Relaxed crystal structures

MnNi5 (Cmmm), relaxed in OFR2:
{"group": "Cmmm", "cell": {"a": 3.494, "b": 10.505, "c": 3.514}, "sites": [["Mn", "2a", 0, 0, 0], ["Ni", "2c", 0.5, 0, 0.5], ["Ni", "4i", 0, 0.3334, 0], ["Ni", "4j", 0, 0.1694, 0.5]]}
